Relaxed structures from a DFT study of these cases:
- Cu on Ga's site with added H near the interface of amorphous Al2O3 on amorphous InGaZnO4
- Cu on Ga's site near the interface of amorphous Al2O3 on amorphous InGaZnO4

They can include metastable forms and reference structures, such as a clean host or a free molecule. Learned potentials proposed many of the starting structures, and made any amorphous part.

A periodic cell (Al52CuGa19HIn20O158Zn20, charge +3), relaxed in r2SCAN:
271
Lattice="11 0 0 0 11 0 0 0 25.6374" pbc="T T T"
O 7.58 9.472 0.235
O 0.283 9.906 0.245
Ga 8.298 3.741 0.278
In 2.59 3.944 0.504
Zn 6.938 0.232 0.705
Zn 3.552 0.531 0.684
O 5.705 7.174 0.664
Ga 5.695 5.285 1.087
O 8.981 5.302 1.104
In 3.579 7.506 1.095
O 1.398 7.715 1.148
In 9.417 9.085 1.058
O 5.85 3.226 1.181
In 10.967 6.138 1.174
O 3.844 5.376 1.354
O 9.109 2.727 1.63
Zn 0.028 2.877 1.645
O 3.345 9.812 1.619
O 0.4 0.955 1.745
O 3.08 2.19 1.658
Zn 1.466 9.639 1.85
O 0.932 4.47 2.196
O 5.826 0.291 2.381
O 9.634 7.531 2.541
O 8.783 10.616 2.459
Ga 5.792 2.125 2.585
O 6.393 5.553 2.884
Zn 8.44 5.815 2.954
Ga 10.361 0.295 3.096
O 4.291 7.695 3.113
Ga 2.835 2.016 3.453
Zn 8.856 2.872 3.531
O 0.388 9.721 3.505
In 4.271 9.884 3.509
O 1.037 6.711 3.728
O 7.151 2.118 3.843
O 4.584 2.698 3.902
Zn 4.956 4.706 3.958
Ga 1.327 4.868 3.986
Ga 10.718 7.976 3.982
In 7.362 10.921 4.127
O 2.914 0.366 4.213
O 9.348 4.559 4.256
Zn 2.854 7.122 4.27
In 6.024 7.321 4.314
O 1.631 3.007 4.383
O 10.104 1.471 4.492
O 6.018 9.383 4.489
O 3.19 5.197 4.599
O 7.919 6.896 5.027
Zn 1.581 10.184 5.037
O 2.928 8.82 5.154
Ga 5.698 2.431 5.497
O 8.757 10.069 5.478
O 6.134 4.253 5.564
Zn 0.119 2.944 5.663
O 10.644 8.125 5.79
O 6.538 0.887 5.924
O 0.829 4.903 5.921
In 8.29 4.995 5.966
O 5.04 6.822 6.152
In 2.767 4.062 6.407
In 9.76 0.55 6.485
O 4.122 2.364 6.612
In 8.65 8.249 6.588
Zn 0.268 6.531 6.743
O 0.821 10.745 6.745
O 9.701 2.642 7.024
In 3.825 8.269 6.954
Zn 2.718 0.916 7.076
O 1.487 2.523 7.194
Zn 5.641 5.362 7.33
O 4.13 10.383 7.34
O 9.386 6.301 7.415
In 6.317 10.812 7.643
O 1.695 7.652 7.68
O 7.407 4.427 7.79
O 7.011 8.819 7.788
Ga 0.78 9.279 7.893
O 8.386 0.421 8.116
O 3.965 4.524 8.122
In 8.054 2.547 8.502
O 6.037 1.842 8.63
Ga 4.366 2.665 8.553
O 10.078 9.041 8.613
In 0.203 3.043 8.78
Zn 8.518 5.488 9.027
O 3.288 1.138 9.131
O 4.144 8.294 9.056
O 5.858 6.072 9.235
Ga 3.849 10.202 9.242
O 1.917 9.744 9.377
O 10.882 1.11 9.504
O 9.414 3.81 9.65
In 6.252 8.1 9.588
Zn 2.193 7.672 9.669
O 5.658 10.336 9.915
O 1.668 3.829 10.04
In 9.277 10.946 9.963
Zn 1.572 0.525 10.066
Ga 4.483 5.23 10.113
Ga 9.879 7.919 10.109
O 8.238 7.042 10.196
O 4.505 3.36 10.381
Zn 6.057 1.327 10.539
O 8.009 1.54 10.565
O 0.422 7.072 10.623
O 3.078 6.356 10.791
Ga 2.878 2.893 11.207
O 9.473 9.372 11.255
In 1.203 5.254 11.59
O 2.15 1.293 11.704
In 9.131 2.827 11.742
Cu 4.314 7.448 11.798
O 3.552 9.224 11.765
O 5.27 5.897 11.925
Zn 7.477 6.314 11.945
O 5.911 8.305 12.052
O 5.205 1.185 12.227
H 0.475 7.825 12.193
Zn 5.232 10.27 12.224
O 10.867 3.701 12.29
O 8.07 4.576 12.364
O 2.82 4.125 12.546
O 10.111 1.02 12.742
Ga 0.925 1.163 13.059
O 0.326 8.258 13.076
Ga 9.573 8.993 13.059
O 8.232 7.706 13.255
Ga 2.568 9.233 13.324
Zn 4.308 4.856 13.414
O 0.68 5.585 13.615
O 2.701 7.415 13.645
Ga 5.931 2.024 13.657
O 7.798 2.208 13.708
O 5.863 3.841 13.928
Ga 6.644 8.382 13.867
O 1.571 10.649 13.928
Al 7.732 4.085 14.039
O 6.317 10.174 14.036
Al 0.075 4.008 14.094
O 0.984 2.475 14.298
Al 0.924 7.051 14.464
O 9.536 9.946 14.59
In 9.295 1.073 14.777
O 9.424 3.869 14.824
O 7.451 5.594 15.021
O 3.342 9.314 15.12
O 5.331 1.45 15.344
O 4.1 5.735 15.254
O 5.731 7.595 15.278
O 10.342 7.264 15.376
Al 3.58 7.522 15.396
Al 2.064 10.409 15.711
Al 6.197 10.923 15.651
O 3.082 3.415 15.808
Al 5.808 5.742 15.834
Al 8.811 6.45 15.861
O 1.94 6.79 15.903
O 0.674 4.253 16.024
Al 9.93 8.922 15.995
Al 1.419 2.516 16.059
Al 2.428 5.046 16.099
O 7.829 0.351 16.199
O 2.272 1.009 16.293
O 8.293 8.157 16.323
O 10.529 1.893 16.415
Al 4.609 2.768 16.39
O 0.557 9.612 16.35
Al 9.812 3.591 16.655
O 5.752 4.122 16.713
O 5.62 9.728 16.807
Al 6.63 8.202 16.96
O 8.978 5.203 17.147
O 8.085 2.86 17.224
O 3.959 7.66 17.297
O 6.614 6.377 17.413
Al 7.291 4.405 17.576
O 2.771 10.156 17.657
Al 7.914 1.192 17.759
Al 4.245 9.303 17.835
O 4.318 1.948 17.909
O 2.538 5.179 17.874
O 1.543 2.579 18.046
Al 2.661 1.067 18.136
Al 1.01 9.578 18.087
Al 2.734 6.862 18.325
O 10.336 3.525 18.483
O 6.514 0.556 18.642
O 1.395 7.952 18.61
O 10.213 9.097 18.554
O 9.348 0.824 18.732
Al 10.907 1.794 18.66
Al 1.187 4.284 18.674
O 6.835 8.51 18.728
O 0.908 0.208 18.819
O 0.151 5.74 18.948
Al 9.465 5.035 19.234
Al 7.232 6.779 19.165
O 7.505 4.755 19.314
Al 10.709 7.449 19.275
O 8.979 6.829 19.377
Al 5.145 1.534 19.455
O 4.592 9.347 19.622
Al 9.492 10.31 19.645
Al 6.418 9.984 19.788
O 3.362 0.903 19.87
O 3.487 6.731 19.934
O 0.464 1.915 20.449
O 1.905 4.223 20.363
O 5.976 6.395 20.369
O 6.002 2.818 20.455
O 8.018 10.21 20.529
Al 1.006 0.194 20.713
Al 4.865 7.77 20.743
Al 6.174 4.628 20.792
O 5.586 0.365 20.874
O 2.118 9.765 20.853
Al 3.805 10.506 20.936
O 9.781 4.682 20.961
Al 2.983 5.466 21.044
O 0.136 7.463 21.016
O 10.484 10.338 21.066
Al 1.323 2.979 21.501
O 6.218 8.793 21.462
O 4.398 4.581 21.658
Al 6.604 1.664 21.818
Al 0.064 5.74 21.843
Al 1.712 8.199 21.791
O 3.633 8.204 22.023
O 1.829 6.288 22.119
Al 7.611 9.623 22.146
O 8.272 2.33 22.251
O 7.2 4.85 22.307
Al 8.865 4.159 22.402
O 1.018 0.471 22.527
O 2.718 2.442 22.511
O 0.474 3.983 22.651
O 3.895 10.922 22.761
Al 4.16 3.367 22.932
Al 10.624 10.239 22.867
O 7.013 0.11 23.028
O 9.082 9.07 22.988
O 5.626 2.393 23.14
O 9.796 5.939 23.096
Al 2.491 0.836 23.313
O 0.79 8.858 23.276
O 5.037 6.425 23.643
Al 6.6 5.751 23.719
Al 4.164 7.905 23.657
Al 9.289 7.461 23.773
Al 5.37 10.825 23.758
Al 8.69 1.678 23.867
O 10.01 0.517 24.181
O 9.324 3.528 24.201
O 7.594 7.158 24.209
Al 0.111 3.921 24.344
O 5.376 9.117 24.262
O 4.073 3.475 24.7
O 2.838 8.036 24.778
O 2.157 0.515 24.971
Al 5.719 2.634 25.034
Al 1.056 8.392 25.022
O 6.709 4.602 25.105
O 5.211 0.803 25.25
O 7.522 1.95 25.206
O 1.006 5.14 25.225
O 10.28 7.654 25.239
Al 6.57 8.213 25.215
O 0.594 2.563 25.353
Al 0.449 0.732 25.501

A periodic cell (Al52CuGa19HIn20O158Zn20, charge +3), relaxed in r2SCAN:
271
Lattice="11 0 0 0 11 0 0 0 25.6374" pbc="T T T"
O 7.573 9.474 0.234
O 0.272 9.903 0.236
Ga 8.29 3.743 0.272
In 2.581 3.947 0.506
Zn 6.928 0.233 0.703
Zn 3.537 0.54 0.679
O 5.7 7.176 0.661
Ga 5.688 5.287 1.085
O 8.974 5.302 1.102
In 3.572 7.511 1.091
O 1.39 7.716 1.144
In 9.411 9.085 1.056
O 5.838 3.227 1.179
In 10.962 6.135 1.169
O 3.837 5.382 1.348
O 9.103 2.736 1.63
Zn 0.025 2.876 1.641
O 3.338 9.821 1.619
O 0.385 0.953 1.737
O 3.072 2.194 1.663
Zn 1.459 9.643 1.84
O 0.93 4.47 2.194
O 5.827 0.298 2.384
O 9.64 7.53 2.534
O 8.78 10.615 2.461
Ga 5.792 2.132 2.587
O 6.393 5.552 2.877
Zn 8.443 5.815 2.958
Ga 10.359 0.293 3.1
O 4.302 7.699 3.101
Ga 2.842 2.027 3.462
Zn 8.867 2.87 3.536
O 0.393 9.724 3.502
In 4.267 9.892 3.508
O 1.048 6.71 3.724
O 7.153 2.128 3.844
O 4.593 2.707 3.911
Zn 4.965 4.714 3.964
Ga 1.324 4.87 3.993
Ga 10.728 7.975 3.972
In 7.364 10.93 4.131
O 2.92 0.381 4.232
O 9.374 4.56 4.247
Zn 2.868 7.118 4.258
In 6.041 7.332 4.293
O 1.626 3.013 4.38
O 10.106 1.473 4.494
O 6.017 9.393 4.489
O 3.197 5.196 4.598
O 7.934 6.89 5.003
Zn 1.581 10.188 5.042
O 2.935 8.828 5.119
Ga 5.725 2.445 5.503
O 8.762 10.078 5.475
O 6.166 4.27 5.56
Zn 0.148 2.938 5.681
O 10.644 8.126 5.777
O 6.587 0.915 5.948
O 0.848 4.919 5.939
In 8.336 4.998 5.965
O 5.046 6.822 6.121
In 2.792 4.091 6.43
In 9.762 0.553 6.493
O 4.165 2.4 6.63
In 8.658 8.25 6.569
O 0.825 10.765 6.744
Zn 0.294 6.559 6.758
In 3.852 8.291 6.918
O 9.729 2.65 7.039
Zn 2.762 0.945 7.054
O 1.521 2.542 7.202
Zn 5.688 5.38 7.301
O 4.145 10.398 7.292
O 9.399 6.312 7.406
O 1.727 7.708 7.64
In 6.361 10.817 7.651
O 7.442 4.426 7.783
O 7.028 8.81 7.761
Ga 0.808 9.324 7.921
O 4.017 4.554 8.124
O 8.433 0.42 8.154
In 8.081 2.542 8.536
Ga 4.414 2.683 8.585
O 10.111 9.088 8.649
O 6.075 1.857 8.681
In 0.218 3.067 8.782
Zn 8.523 5.521 9.028
O 4.165 8.306 9.024
O 3.332 1.15 9.103
O 5.925 6.11 9.184
Ga 3.873 10.219 9.19
O 1.956 9.779 9.389
O 10.934 1.149 9.551
Zn 2.241 7.664 9.626
In 6.29 8.14 9.598
O 9.417 3.826 9.666
O 5.694 10.333 9.81
O 1.657 3.915 10.026
In 9.367 10.929 10.007
Zn 1.647 0.577 10.077
Ga 4.534 5.281 10.064
Ga 9.964 7.936 10.143
O 8.295 7.091 10.209
O 4.505 3.423 10.397
O 0.466 6.957 10.379
Zn 6.121 1.197 10.567
O 8.063 1.5 10.6
O 3.152 6.395 10.773
Ga 2.863 3.038 11.21
O 9.746 9.375 11.338
In 1.109 5.337 11.558
O 2.184 1.423 11.69
In 9.169 2.835 11.752
Cu 4.407 7.491 11.769
O 3.497 9.193 11.837
O 5.4 5.949 11.861
Zn 7.586 6.347 11.959
O 5.969 8.404 12.052
O 5.241 1.161 12.248
O 10.879 3.777 12.305
O 8.102 4.58 12.378
O 2.826 4.296 12.546
Zn 5.051 10.27 12.471
O 10.14 1.067 12.755
Ga 0.959 1.239 13.038
Ga 9.815 8.961 13.145
Zn 4.443 4.87 13.318
O 8.347 7.74 13.256
Ga 2.289 9.069 13.273
H 2.62 6.446 13.419
O 0.556 8.264 13.446
O 3.184 7.229 13.505
Ga 5.971 2.017 13.665
O 7.826 2.211 13.739
O 0.729 5.65 13.683
O 5.901 3.839 13.947
Ga 6.747 8.404 13.872
O 1.607 10.727 13.852
Al 0.1 4.044 14.107
Al 7.778 4.093 14.052
O 6.298 10.168 14.091
O 1.028 2.535 14.293
Al 0.632 7.012 14.737
O 9.517 9.929 14.654
In 9.317 1.047 14.781
O 9.451 3.874 14.839
O 7.453 5.597 15.031
O 3.177 9.191 15.009
O 5.706 7.591 15.247
O 4.129 5.679 15.312
O 5.351 1.454 15.351
Al 3.676 7.495 15.39
Al 2.019 10.412 15.608
O 10.207 7.239 15.698
Al 6.204 10.93 15.688
O 3.087 3.39 15.826
Al 5.822 5.685 15.836
O 1.997 6.791 15.796
Al 1.426 2.51 16.058
O 0.689 4.271 16.051
Al 2.473 5.036 16.084
Al 8.628 6.493 16.066
O 7.842 0.317 16.226
Al 9.837 8.991 16.173
O 2.265 0.984 16.271
O 8.151 8.251 16.321
O 0.543 9.632 16.319
O 10.545 1.886 16.411
Al 4.611 2.747 16.397
Al 9.816 3.575 16.657
O 5.76 4.089 16.75
O 5.538 9.749 16.802
Al 6.506 8.212 16.956
O 8.089 2.81 17.237
O 8.93 5.144 17.206
O 3.978 7.664 17.308
O 6.654 6.379 17.375
Al 7.281 4.316 17.629
O 2.765 10.154 17.652
Al 7.91 1.156 17.779
O 4.316 1.918 17.908
O 2.532 5.2 17.859
Al 4.219 9.31 17.879
O 1.549 2.564 18.038
Al 1.028 9.587 18.03
Al 2.658 1.048 18.119
Al 2.732 6.87 18.333
O 10.152 9.092 18.418
O 10.339 3.508 18.483
Al 1.176 4.282 18.641
O 1.371 7.957 18.561
O 6.5 0.533 18.65
O 9.347 0.808 18.738
Al 10.907 1.781 18.651
O 6.752 8.493 18.726
O 0.889 0.186 18.808
O 0.134 5.737 18.904
Al 9.455 5.032 19.209
Al 7.205 6.776 19.161
Al 10.698 7.439 19.225
O 7.473 4.746 19.338
O 8.957 6.838 19.324
Al 5.128 1.518 19.463
O 4.564 9.346 19.65
Al 9.486 10.281 19.615
Al 6.397 9.97 19.803
O 3.347 0.891 19.869
O 3.46 6.739 19.942
O 1.883 4.224 20.343
O 0.458 1.896 20.439
O 5.95 6.388 20.363
O 5.981 2.81 20.453
O 8.015 10.168 20.508
Al 0.997 0.175 20.698
Al 6.151 4.623 20.8
Al 4.849 7.765 20.756
O 2.108 9.752 20.849
O 5.576 0.358 20.881
O 9.762 4.696 20.939
Al 3.784 10.5 20.948
Al 2.957 5.462 21.043
O 0.123 7.467 20.969
O 10.483 10.294 21.032
Al 1.303 2.979 21.482
O 6.207 8.786 21.467
O 4.374 4.577 21.656
Al 6.592 1.664 21.82
Al 0.042 5.751 21.817
Al 1.694 8.186 21.777
O 3.617 8.198 22.029
O 1.801 6.282 22.116
Al 7.602 9.618 22.142
O 8.261 2.333 22.244
O 7.186 4.849 22.307
Al 8.859 4.168 22.39
O 0.998 0.451 22.514
O 2.693 2.44 22.505
O 0.442 3.975 22.632
Al 10.612 10.224 22.85
O 3.878 10.923 22.764
Al 4.138 3.36 22.931
O 7.004 0.107 23.02
O 9.072 9.069 22.982
O 5.609 2.391 23.138
O 9.781 5.944 23.078
Al 2.466 0.833 23.306
O 0.771 8.84 23.265
O 5.028 6.426 23.643
Al 6.59 5.752 23.719
Al 4.153 7.905 23.66
Al 9.28 7.459 23.769
Al 5.358 10.827 23.755
Al 8.684 1.684 23.861
O 9.998 0.514 24.168
O 9.312 3.534 24.195
O 7.585 7.16 24.206
Al 0.102 3.918 24.332
O 5.367 9.119 24.26
O 4.058 3.47 24.698
O 2.828 8.042 24.779
O 2.141 0.517 24.966
Al 5.707 2.634 25.032
Al 1.044 8.388 25.016
O 6.699 4.604 25.105
O 5.202 0.803 25.249
O 7.514 1.952 25.2
O 0.998 5.136 25.217
O 10.27 7.649 25.236
Al 6.563 8.217 25.211
O 0.576 2.561 25.345
Al 0.431 0.731 25.493

A periodic cell (Al52CuGa19HIn20O158Zn20, charge +4, net moment 1 μB), relaxed in r2SCAN:
271
Lattice="11 0 0 0 11 0 0 0 25.6374" pbc="T T T"
Ga 8.34 3.718 0.077
O 7.618 9.43 0.173
O 0.287 9.878 0.254
In 2.654 3.986 0.539
Zn 3.499 0.543 0.709
O 5.787 7.174 0.704
Zn 6.779 10.984 0.859
In 9.441 9.046 1.049
Ga 5.748 5.287 1.115
In 3.646 7.532 1.106
O 1.444 7.708 1.144
O 5.809 3.191 1.187
O 9.049 5.201 1.16
In 0.051 6.122 1.19
O 3.9 5.404 1.373
Zn 0.136 2.872 1.587
O 9.174 3.01 1.613
O 3.353 9.813 1.633
O 0.259 0.956 1.691
O 2.991 2.189 1.667
Zn 1.478 9.613 1.852
O 0.996 4.462 2.192
O 5.742 0.264 2.453
O 9.662 7.484 2.519
O 8.744 10.556 2.458
Ga 5.844 2.112 2.604
O 6.441 5.537 2.896
Zn 8.461 5.824 3.026
Ga 10.323 0.258 3.097
O 4.323 7.709 3.128
Ga 2.86 2.025 3.484
O 0.379 9.706 3.483
Zn 8.918 2.888 3.568
In 4.256 9.879 3.561
O 7.269 2.029 3.742
O 1.065 6.697 3.694
O 4.624 2.672 3.911
Zn 4.997 4.702 3.982
Ga 1.364 4.864 3.998
Ga 10.739 7.946 3.975
O 2.896 0.367 4.227
In 7.371 10.907 4.181
O 9.398 4.567 4.293
Zn 2.881 7.112 4.279
In 6.047 7.33 4.333
O 1.639 3.01 4.394
O 10.125 1.455 4.481
O 3.224 5.186 4.609
O 6.011 9.392 4.56
O 7.951 6.901 5.018
Zn 1.564 10.167 5.029
O 2.923 8.813 5.169
O 6.178 4.226 5.539
O 8.777 10.077 5.517
Ga 5.658 2.446 5.564
Zn 0.139 2.971 5.677
O 10.673 8.128 5.774
O 6.573 0.94 5.945
O 0.861 4.929 5.928
In 8.294 4.994 5.985
O 5.056 6.815 6.154
In 9.786 0.57 6.499
In 2.783 4.104 6.452
O 4.103 2.378 6.641
In 8.684 8.251 6.619
O 0.853 10.77 6.742
Zn 0.277 6.543 6.76
O 9.704 2.666 7.017
In 3.859 8.27 6.961
Zn 2.711 0.929 7.075
O 1.491 2.562 7.216
O 4.168 10.381 7.332
Zn 5.65 5.39 7.369
O 9.393 6.31 7.42
In 6.339 10.804 7.641
O 1.718 7.653 7.692
O 7.399 4.439 7.797
O 7.046 8.819 7.838
Ga 0.823 9.292 7.876
O 8.395 0.445 8.123
O 3.994 4.531 8.158
In 8.037 2.569 8.477
Ga 4.354 2.674 8.605
O 10.116 9.046 8.562
O 6.026 1.852 8.652
In 0.192 3.082 8.776
Zn 8.453 5.546 9.034
O 3.293 1.13 9.11
O 4.172 8.297 9.069
Ga 3.873 10.206 9.229
O 5.916 6.086 9.29
O 1.939 9.758 9.372
O 10.898 1.146 9.482
O 9.402 3.865 9.643
Zn 2.227 7.691 9.676
In 6.284 8.105 9.659
O 5.668 10.336 9.932
Zn 1.592 0.555 10.034
In 9.299 10.989 9.961
O 1.628 3.891 10.057
Ga 9.971 7.981 10.095
Ga 4.532 5.245 10.16
O 8.344 7.098 10.228
O 4.446 3.375 10.442
Zn 6.07 1.286 10.543
O 8.021 1.58 10.56
O 0.462 7.126 10.722
O 3.069 6.35 10.777
O 9.636 9.428 11.227
Ga 2.812 2.97 11.268
In 9.063 2.981 11.646
In 1.127 5.254 11.601
O 2.12 1.336 11.687
Cu 4.284 7.428 11.846
O 3.516 9.195 11.771
O 5.159 5.859 11.968
Zn 8.134 6.536 12.115
O 5.921 8.304 12.074
O 5.202 1.171 12.222
O 10.905 3.435 12.316
H 0.49 7.866 12.317
Zn 5.18 10.253 12.266
O 8.161 4.711 12.42
O 2.66 4.144 12.674
O 10.102 0.56 12.781
Ga 0.87 1.148 12.998
Ga 9.756 9.592 13.085
O 0.509 8.327 13.21
O 8.44 8.043 13.285
Ga 2.473 9.135 13.298
Zn 4.259 4.844 13.421
O 0.264 5.63 13.514
O 3.16 7.289 13.456
Ga 5.957 2.032 13.616
O 7.833 2.232 13.591
Ga 6.734 8.428 13.846
O 5.871 3.854 13.939
O 1.633 10.681 13.862
Al 7.726 4.109 14.027
O 6.313 10.198 14.049
Al 0.006 3.932 14.078
O 0.713 2.283 14.399
Al 0.548 6.982 14.535
In 9.344 1.193 14.847
O 9.56 10.056 14.837
O 9.367 3.724 14.889
O 7.486 5.646 14.994
O 3.26 9.241 15.06
O 5.732 7.602 15.246
O 5.325 1.47 15.299
O 4.127 5.7 15.343
Al 3.707 7.513 15.324
O 1.976 6.776 15.503
Al 2.051 10.43 15.614
Al 6.201 10.96 15.643
O 10.263 7.282 15.652
O 3.06 3.405 15.787
Al 5.841 5.711 15.801
O 0.678 4.278 15.871
Al 2.413 5.052 16.009
Al 8.687 6.533 16
Al 1.397 2.509 16.075
O 7.793 0.477 16.214
Al 9.896 9.001 16.233
O 2.269 0.999 16.29
Al 4.618 2.779 16.339
O 0.624 9.606 16.317
O 8.2 8.244 16.352
O 10.55 1.945 16.634
Al 9.8 3.636 16.711
O 5.792 4.105 16.705
O 5.589 9.761 16.795
Al 6.556 8.222 16.948
O 8.961 5.223 17.171
O 3.919 7.685 17.265
O 8.123 2.899 17.36
O 6.63 6.38 17.39
Al 7.287 4.419 17.618
O 2.8 10.178 17.703
Al 7.901 1.224 17.803
O 2.296 5.3 17.789
O 4.343 1.96 17.864
Al 4.254 9.32 17.854
O 1.59 2.614 18.045
Al 1.07 9.593 18.022
Al 2.688 1.085 18.109
Al 2.733 6.898 18.332
O 10.131 9.129 18.359
O 10.436 3.687 18.505
O 1.3 7.895 18.466
Al 10.914 1.82 18.577
O 6.51 0.556 18.678
O 6.781 8.502 18.728
O 0.889 0.196 18.792
O 9.334 0.871 18.779
Al 1.208 4.279 18.793
Al 7.224 6.789 19.165
O 7.476 4.797 19.347
O 8.992 6.823 19.35
Al 10.676 7.498 19.257
Al 5.139 1.562 19.42
Al 9.418 5.003 19.393
O 0.187 5.758 19.642
O 4.601 9.378 19.642
Al 9.498 10.321 19.584
Al 6.426 9.985 19.801
O 3.402 0.948 19.851
O 3.532 6.729 19.88
O 0.503 1.929 20.396
O 5.957 2.861 20.436
O 2.079 4.135 20.36
O 5.992 6.427 20.404
O 8.048 10.163 20.514
Al 1.032 0.212 20.666
Al 4.869 7.791 20.745
Al 6.12 4.669 20.82
O 5.61 0.392 20.911
O 0.136 8.087 20.892
O 2.194 9.838 20.865
Al 3.846 10.571 20.941
O 9.637 4.378 21.03
Al 2.975 5.519 21.043
O 10.528 10.296 20.997
Al 1.428 2.906 21.487
O 6.205 8.822 21.471
Al 0.062 5.504 21.64
O 4.377 4.629 21.714
Al 6.517 1.726 21.77
Al 1.754 8.288 21.803
O 1.668 6.412 21.857
O 3.634 8.132 22.033
Al 7.641 9.557 22.129
O 8.198 2.153 22.308
O 7.146 4.75 22.328
Al 8.72 3.899 22.413
O 0.996 0.507 22.492
O 2.787 2.373 22.514
O 0.627 3.992 22.597
O 9.974 6.196 22.784
Al 10.654 10.218 22.843
O 3.908 10.883 22.785
Al 4.164 3.37 22.961
O 9.124 9.082 22.951
O 7.07 0.002 23.146
O 5.605 2.341 23.159
Al 2.48 0.791 23.32
O 0.856 8.916 23.301
Al 6.643 5.726 23.727
O 5.102 6.428 23.685
Al 9.381 7.471 23.705
Al 4.186 7.867 23.668
Al 8.384 1.164 23.813
Al 5.362 10.775 23.802
O 9.949 0.397 24.145
O 9.348 3.854 24.113
O 7.679 7.119 24.166
Al 0.143 3.936 24.276
O 5.393 9.076 24.277
O 4.091 3.456 24.721
O 2.864 8.005 24.781
O 2.119 0.505 24.974
Al 1.085 8.377 25.028
Al 5.719 2.588 25.076
O 6.729 4.608 25.134
O 7.556 1.97 25.166
O 1.062 5.095 25.224
O 10.316 7.607 25.227
Al 6.614 8.142 25.172
O 5.23 0.753 25.295
O 0.457 2.516 25.261
Al 0.382 0.707 25.468
